Relaxed structures from a DFT study of the gas-phase addition MoOCl3 + NH3 → Mo(NH2)(OH)Cl3

They can include metastable forms and fragments. Learned potentials proposed many of the starting structures.

A free molecule (3 Cl, 3 H, 1 Mo, 1 N and 1 O atoms, doublet), relaxed in ωB97X-D3(BJ):
9
pbc="F F F"
Mo 0.536 -0.085 0.106
Cl 0.756 2.217 0.106
Cl -0.054 -2.266 0.597
Cl 2.012 -0.163 1.824
N -1.295 0.274 0.346
H -1.648 1.219 0.422
H -1.95 -0.453 0.604
O 1.087 -0.373 -1.598
H 0.558 -0.371 -2.408

The reactants' complex (3 Cl, 3 H, 1 Mo, 1 N and 1 O atoms, doublet), relaxed in ωB97X-D3(BJ):
9
pbc="F F F"
Mo -0.56 0.271 0.715
Cl -1.625 -0.043 2.709
Cl 1.505 0.212 1.738
Cl -1.832 -1.371 -0.288
O -0.991 1.779 0.25
N 0.72 -0.15 -1.072
H 1.499 0.502 -1.128
H 1.109 -1.086 -0.995
H 0.174 -0.115 -1.929
